Relaxed point defects in Si2ON2 (Cmc21)

Each is one defect in a periodic cell, named by the atoms that it adds and removes. Nearby atoms may have rearranged, and its site needn't be the most stable one. Unless it was free, the lattice is the bulk crystal's, which may come from another functional.

Sb in place of one Si atom (N32O16SbSi31, charge -1), loosely relaxed in r2SCAN:
80
Lattice="8.8851 -5.5014 0 -8.8851 -5.5014 0 0 -5.5014 -9.7122" pbc="T T T"
Si -3.027 -12.868 -9.675
O 4.482 -12.591 -9.66
Si -1.558 -10.193 -9.673
Si -2.827 -7.437 -9.696
O -4.579 -12.425 -9.519
Si 7.118 -10.109 -9.488
O 0.028 -9.916 -9.45
N 2.611 -14.424 -8.98
N 1.989 -11.724 -9.01
N 2.528 -8.959 -9.017
N 1.712 -6.257 -9.045
N -2.001 -11.689 -8.921
N 6.808 -11.68 -8.858
N -2.464 -8.937 -8.916
N 6.035 -8.9 -8.913
O -0.433 -15.231 -8.649
Si 1.479 -6.319 -7.363
Si 1.598 -11.874 -7.34
Si -1.555 -11.84 -7.265
Si -5.977 -9.126 -7.337
Si 2.813 -9.066 -7.327
Si -2.843 -9.092 -7.241
Si 5.906 -9.036 -7.202
Si -1.634 -6.296 -7.221
O 0.019 -12.191 -7.096
O -4.408 -9.457 -7.011
O 4.35 -9.335 -6.88
O -0.07 -6.61 -6.937
N 2.546 -13.106 -6.592
N -6.924 -10.349 -6.586
N 1.91 -10.342 -6.607
N 2.431 -7.555 -6.598
N -2.476 -13.049 -6.477
N -1.895 -10.322 -6.485
N 6.787 -10.32 -6.456
N -2.504 -7.589 -6.47
Si 1.623 -10.215 -4.917
Si -6 -7.507 -4.925
Si 2.896 -7.441 -4.944
Si 1.581 -4.738 -4.919
Si -1.513 -10.144 -4.812
Si -2.862 -7.428 -4.804
Si 6.061 -7.365 -4.802
Si -1.583 -4.664 -4.841
O 4.464 -7.067 -4.656
O 0.011 -4.412 -4.67
O 0.068 -9.834 -4.596
O -4.447 -7.173 -4.578
N 1.916 -11.782 -4.253
N -6.368 -9.015 -4.159
N 2.62 -8.984 -4.219
N 6.522 -8.855 -4.066
N 1.936 -6.248 -4.148
N -1.995 -6.148 -4.053
N -1.92 -11.622 -4.01
N -2.415 -8.907 -4.025
Si 3.05 -9.119 -2.55
Si -7.143 -6.361 -2.553
Si 1.557 -6.416 -2.478
Si 2.878 -3.668 -2.479
Si -2.854 -9.075 -2.36
Si -1.598 -6.335 -2.392
Si -2.682 -3.493 -2.401
Si 7.426 -6.23 -2.338
O 0.141 -11.911 -2.199
O -4.425 -9.473 -2.231
O 4.623 -9.103 -2.221
O -0.025 -6.706 -2.218
N 2.483 -10.531 -1.9
N -6.434 -7.694 -1.738
N 2.462 -7.674 -1.737
N 1.952 -4.908 -1.719
N 6.651 -7.554 -1.588
N -2.562 -7.539 -1.621
N -1.901 -4.815 -1.637
N -1.927 -10.268 -1.52
Sb 1.143 -9.93 -0.296
Si 2.915 -7.459 -0.075
Si 2.759 -1.893 -0.062
Si 1.604 -4.717 -0.04

Sb in place of one Si atom (N32O16SbSi31, charge -3), loosely relaxed in r2SCAN:
80
Lattice="8.8851 -5.5014 0 -8.8851 -5.5014 0 0 -5.5014 -9.7122" pbc="T T T"
Si -1.638 -10.238 -9.706
Si 7.406 -10.29 -9.647
O -4.503 -12.595 -9.527
O -0.047 -9.934 -9.477
N -1.979 -11.766 -8.971
N 2.019 -11.661 -8.987
N -7.09 -11.625 -9.005
N -2.584 -9.002 -8.972
N 6.298 -9.024 -9.002
N 2.419 -8.872 -9.003
N -1.881 -6.349 -8.999
N -5.682 -8.81 -8.92
O 8.388 -10.22 -8.053
Si -1.352 -6.144 -7.367
Si -1.536 -11.886 -7.312
Si 1.633 -11.828 -7.322
Si 5.991 -9.14 -7.307
Si -5.791 -9.027 -7.306
Si 2.826 -9.007 -7.339
Si 1.57 -6.229 -7.327
Si -2.788 -9.054 -7.25
O 0.052 -12.189 -7.115
O 4.388 -9.335 -7.105
O 0.095 -6.726 -6.793
O -4.299 -9.403 -6.718
N -1.854 -10.36 -6.569
N -6.823 -10.251 -6.564
N 1.925 -10.277 -6.578
N -2.341 -7.562 -6.561
N 2.552 -7.486 -6.593
N -2.449 -13.131 -6.548
N 2.566 -13.031 -6.541
N 6.635 -10.446 -6.413
Si -1.547 -10.207 -4.881
Si 1.602 -10.146 -4.891
Si -2.806 -7.453 -4.926
Si 6.045 -7.465 -4.885
Si -5.976 -7.407 -4.884
Si 2.891 -7.378 -4.92
Si -1.625 -4.736 -4.87
Si 1.577 -4.641 -4.93
O 4.476 -7.102 -4.654
O -0.027 -4.39 -4.742
O 0.022 -9.872 -4.613
O -4.391 -7.141 -4.629
N 1.988 -11.661 -4.166
N 2.519 -8.881 -4.169
N -1.933 -11.721 -4.145
N -2.47 -8.969 -4.121
N 6.403 -8.963 -4.1
N -6.453 -8.886 -4.117
N -1.927 -6.234 -4.072
N 1.98 -6.138 -4.127
Si -2.896 -9.153 -2.452
Si 2.857 -9.062 -2.468
Si 7.276 -6.363 -2.45
Si -7.341 -6.273 -2.496
Si -1.569 -6.4 -2.417
Si 1.605 -6.32 -2.449
Si -2.867 -3.637 -2.445
Si 2.81 -3.524 -2.449
O -0.019 -12.178 -2.314
O 4.434 -9.432 -2.257
O -4.503 -9.344 -2.257
O 0.026 -6.673 -2.2
N 1.856 -10.261 -1.854
N -2.11 -10.436 -1.684
N 6.452 -7.675 -1.698
N -2.49 -7.646 -1.678
N -6.438 -7.517 -1.71
N 2.549 -7.541 -1.699
N -1.981 -4.897 -1.67
N 1.903 -4.787 -1.697
O 4.558 -6.747 -0.052
Sb 0.896 -9.71 -0.023
Si -2.934 -7.511 -0.013
Si 3.054 -7.38 -0.011
Si 1.552 -4.668 -0.013
Si -2.868 -1.958 -0.039
Si 2.76 -1.811 -0.025

Sb in place of one Si atom (N32O16SbSi31, charge -2, atomic moments summing to 0.5 μB), loosely relaxed in r2SCAN:
80
Lattice="8.8851 -5.5014 0 -8.8851 -5.5014 0 0 -5.5014 -9.7122" pbc="T T T"
Si -1.616 -10.22 -9.71
O 4.481 -12.45 -9.629
Si 7.371 -10.272 -9.586
O -4.491 -12.583 -9.507
O -0.034 -9.894 -9.481
N -2.56 -14.478 -8.974
N -7.071 -11.658 -9.008
N -1.967 -11.736 -8.963
N 1.967 -11.671 -9
N -2.572 -8.999 -8.974
N -6.088 -8.893 -8.954
N 2.445 -8.893 -9.011
N -1.964 -6.317 -8.974
O 8.422 -10.228 -8.138
Si -1.372 -6.171 -7.357
Si -1.549 -11.859 -7.299
Si 1.606 -11.825 -7.324
Si -5.894 -9.057 -7.3
Si 5.99 -9.105 -7.282
Si -2.792 -9.042 -7.26
Si 2.838 -9.025 -7.345
Si 1.555 -6.271 -7.327
O 0.033 -12.182 -7.092
O 4.397 -9.352 -7.094
O -4.348 -9.364 -6.877
O 0.077 -6.749 -6.811
N 2.551 -13.042 -6.566
N -6.86 -10.288 -6.557
N 1.926 -10.287 -6.591
N -2.359 -7.552 -6.552
N 2.551 -7.507 -6.597
N -2.462 -13.097 -6.53
N -1.883 -10.339 -6.547
N 6.713 -10.398 -6.43
Si -1.537 -10.183 -4.866
Si 1.608 -10.158 -4.905
Si -5.97 -7.421 -4.904
Si -2.802 -7.431 -4.91
Si 2.902 -7.387 -4.927
Si 6.049 -7.43 -4.861
Si -1.605 -4.704 -4.86
Si 1.582 -4.658 -4.912
O -0.009 -4.372 -4.712
O 0.037 -9.859 -4.613
O -4.392 -7.135 -4.648
O 4.477 -7.078 -4.64
N 1.98 -11.685 -4.19
N 2.548 -8.903 -4.191
N -1.929 -11.686 -4.107
N -6.406 -8.911 -4.131
N -2.455 -8.944 -4.106
N 6.425 -8.93 -4.093
N -1.932 -6.201 -4.073
N 1.971 -6.163 -4.135
Si 2.898 -9.069 -2.506
Si -7.298 -6.311 -2.516
Si 1.587 -6.326 -2.464
Si 2.858 -3.557 -2.46
Si -2.859 -9.119 -2.43
Si -1.574 -6.369 -2.419
Si 7.316 -6.332 -2.42
Si -2.838 -3.597 -2.44
O 0.016 -12.166 -2.277
O -4.456 -9.394 -2.241
O 4.468 -9.386 -2.236
O 0.015 -6.663 -2.201
N 1.96 -10.308 -1.876
N -2.497 -7.606 -1.668
N 2.512 -7.569 -1.716
N 6.445 -7.622 -1.684
N -6.398 -7.549 -1.725
N -1.96 -4.862 -1.672
N 1.925 -4.804 -1.71
N -1.999 -10.368 -1.642
Sb 0.973 -9.817 -0.102
Si -2.921 -7.473 -0.003
Si 2.937 -7.405 -0.033
Si 1.554 -4.663 -0.033
Si -2.879 -1.972 -0.026
Si 2.79 -1.841 -0.038

Sb in place of one Si atom (N32O16SbSi31, atomic moments summing to 0.7 μB), loosely relaxed in r2SCAN:
80
Lattice="8.8851 -5.5014 0 -8.8851 -5.5014 0 0 -5.5014 -9.7122" pbc="T T T"
Si -3 -12.856 -9.691
Si -1.552 -10.175 -9.685
Si -2.829 -7.418 -9.7
O 4.479 -12.568 -9.593
Si 7.11 -10.091 -9.567
O -4.56 -12.434 -9.522
O 0.032 -9.893 -9.45
N 2.632 -14.429 -8.963
N 1.963 -11.735 -8.994
N 2.547 -8.985 -9
N 1.758 -6.306 -8.995
O -0.373 -15.096 -8.869
N -1.991 -11.673 -8.932
N 6.872 -11.655 -8.898
N -2.459 -8.917 -8.928
N 6.064 -8.893 -8.929
Si 1.581 -11.883 -7.322
Si -1.561 -11.828 -7.271
Si -5.962 -9.127 -7.298
Si -2.835 -9.077 -7.253
Si 2.833 -9.1 -7.307
Si 1.508 -6.358 -7.306
Si 5.918 -9.033 -7.218
Si -1.62 -6.291 -7.238
O 0.006 -12.206 -7.078
O -4.397 -9.455 -7.004
O -0.056 -6.618 -6.957
O 4.374 -9.384 -6.888
N 2.535 -13.113 -6.574
N -6.923 -10.359 -6.575
N 1.909 -10.356 -6.586
N 2.457 -7.586 -6.572
N -2.505 -13.034 -6.496
N -1.881 -10.303 -6.502
N 6.863 -10.288 -6.498
N -2.516 -7.561 -6.495
Si 1.607 -10.216 -4.902
Si -5.996 -7.498 -4.908
Si 2.898 -7.447 -4.917
Si 1.582 -4.73 -4.899
Si -1.572 -4.647 -4.852
Si -1.519 -10.137 -4.827
Si -2.864 -7.408 -4.823
Si 6.047 -7.367 -4.818
O 0.018 -4.383 -4.651
O 0.058 -9.833 -4.577
O -4.447 -7.142 -4.58
O 4.457 -7.069 -4.623
N 1.91 -11.781 -4.223
N 2.605 -8.987 -4.198
N -6.357 -9.01 -4.147
N -2.431 -8.896 -4.056
N 6.485 -8.863 -4.078
N 1.933 -6.247 -4.139
N -1.979 -6.138 -4.074
N -1.925 -11.624 -4.04
Si 3.013 -9.101 -2.538
Si -7.222 -6.405 -2.545
Si 1.555 -6.405 -2.467
Si 2.887 -3.667 -2.469
Si -2.856 -9.053 -2.393
Si -1.588 -6.319 -2.408
Si 7.378 -6.246 -2.369
Si -2.732 -3.513 -2.412
O 0.084 -11.995 -2.164
O -4.419 -9.459 -2.215
O 4.577 -9.245 -2.201
O -0.021 -6.709 -2.207
N 2.298 -10.483 -1.895
N -6.424 -7.68 -1.724
N 2.461 -7.668 -1.71
N 1.962 -4.905 -1.705
N -1.89 -4.799 -1.651
N -1.912 -10.254 -1.575
N -2.553 -7.528 -1.64
N 6.544 -7.538 -1.625
Sb 1.278 -10.057 -0.184
Si 2.919 -7.438 -0.053
Si 1.599 -4.723 -0.029
Si 2.797 -1.944 -0.047

Sb in place of one Si atom (N64O32SbSi63, charge +1), relaxed in r2SCAN:
160
Lattice="-8.8851 0 9.7122 8.8851 0 9.7122 -8.8851 11.0029 0" pbc="T T T"
N -6.342 7.508 0.743
Si -2.934 1.932 2.445
Si -1.576 4.666 2.416
Si -5.999 7.391 2.429
Si -7.329 10.125 2.487
O -4.431 7.084 2.693
O -8.91 9.87 2.718
N -1.974 0.695 3.168
N 1.951 0.675 3.151
N -2.518 3.439 3.175
N -6.947 6.171 3.176
N -6.382 8.901 3.193
Si -1.584 0.834 4.84
Si 1.565 0.823 4.842
Si -6.01 3.591 4.813
Si -1.57 6.334 4.846
Si -2.872 3.59 4.851
Si -7.317 6.32 4.851
Si -11.76 9.081 4.852
Si -6.005 9.06 4.867
O -0.005 1.151 5.064
O -4.445 3.921 5.094
O -8.885 6.655 5.102
O -4.439 9.406 5.108
N -6.356 2.063 5.543
N -2.494 2.079 5.603
N 2.492 2.062 5.592
N -6.952 4.802 5.6
N -1.941 4.826 5.601
N -6.379 7.551 5.609
N -2.501 7.569 5.606
N -10.837 10.328 5.6
N -6.949 10.311 5.588
Si -5.96 1.955 7.193
Si -2.841 1.929 7.277
Si 2.851 1.911 7.27
Si -7.332 4.66 7.27
Si -1.569 4.682 7.272
Si 1.564 4.666 7.27
Si -11.752 7.423 7.281
Si -6.015 7.406 7.282
Si -2.873 7.416 7.278
Si -10.461 10.173 7.273
Si -7.321 10.163 7.266
Si -1.595 10.177 7.287
O -4.421 1.607 7.52
O 4.423 1.591 7.51
O -8.897 4.318 7.532
O -0.003 4.347 7.52
O -4.443 7.083 7.531
O -8.891 9.834 7.508
N -6.933 0.667 7.827
N -1.936 0.681 8.033
N 1.925 0.671 8.021
N -6.397 3.404 8.037
N -2.476 3.433 8.033
N 2.478 3.418 8.02
N -10.828 6.18 8.036
N -6.952 6.164 8.03
N -1.939 6.185 8.035
N 1.943 6.171 8.026
N -11.391 8.937 8.031
N -6.389 8.925 8.018
N -2.504 8.928 8.036
Si -1.576 0.827 9.709
Si 1.565 0.82 9.697
Sb -7.38 0.87 9.687
Si 7.133 0.852 9.725
Si -2.826 3.593 9.705
Si 2.836 3.577 9.694
Si 5.946 3.607 9.704
Si -5.945 3.662 9.687
Si -10.473 6.327 9.711
Si -7.329 6.333 9.701
Si -1.56 6.339 9.707
Si 1.563 6.308 9.697
Si -14.885 8.993 9.682
Si -11.762 9.083 9.703
Si -6.02 9.074 9.692
Si -2.881 9.066 9.708
O -4.389 4.002 9.913
O 4.388 3.988 9.929
O 0.007 6.701 9.944
O -13.346 9.424 9.933
O -4.449 9.403 9.948
O -0.005 1.152 9.956
O -8.899 6.646 9.962
O -9.124 1.424 10.084
N 2.507 2.057 10.446
N 1.88 4.793 10.447
N -6.388 7.563 10.444
N -6.952 10.309 10.443
N -2.509 2.072 10.466
N 6.191 2.069 10.459
N -6.22 2.161 10.522
N -10.848 4.811 10.458
N -6.937 4.824 10.454
N -1.898 4.824 10.464
N -11.401 7.574 10.462
N -2.501 7.567 10.464
N -15.89 10.153 10.502
N -10.846 10.323 10.465
N -1.951 10.319 10.461
Si 2.843 1.916 12.127
Si -7.316 4.666 12.13
Si -1.569 4.683 12.145
Si 1.551 4.669 12.128
Si -11.748 7.421 12.141
Si -6.016 7.408 12.115
Si -2.877 7.421 12.137
Si -10.454 10.169 12.134
Si -7.323 10.159 12.114
Si -1.6 10.184 12.145
Si -5.952 1.938 12.213
Si -2.839 1.927 12.15
O -8.886 4.322 12.359
O -0.008 4.342 12.417
O -4.447 7.076 12.37
O -8.889 9.811 12.363
O -4.401 1.578 12.46
O 4.398 1.586 12.453
N -1.907 0.685 12.891
N 1.902 0.677 12.862
N -6.375 3.442 12.908
N -2.501 3.444 12.892
N 2.492 3.437 12.862
N -10.81 6.182 12.882
N -6.955 6.177 12.876
N -1.942 6.191 12.896
N -11.392 8.939 12.89
N -6.374 8.925 12.856
N -2.517 8.936 12.888
Si 1.564 0.82 14.535
Si -7.319 6.324 14.55
Si -6.005 9.056 14.523
Si -1.562 0.83 14.57
Si -6.013 3.586 14.581
Si -2.87 3.583 14.566
Si -1.573 6.332 14.57
Si -11.752 9.079 14.566
O 0.007 1.161 14.838
O -4.442 3.902 14.827
O -8.884 6.661 14.811
O -4.448 9.405 14.808
N -2.498 2.07 15.316
N -6.952 4.818 15.313
N -1.946 4.822 15.323
N -6.376 7.555 15.297
N -2.499 7.575 15.321
N -10.824 10.321 15.323
N -6.97 10.282 15.251
Si -7.33 10.102 16.904
Si -2.897 1.933 16.98
Si -1.584 4.668 16.997
Si -6.009 7.393 16.967
O -4.44 7.092 17.234
O -8.893 9.882 17.269
N -6.402 8.908 17.725
N -1.988 0.682 17.753
N -2.53 3.436 17.75
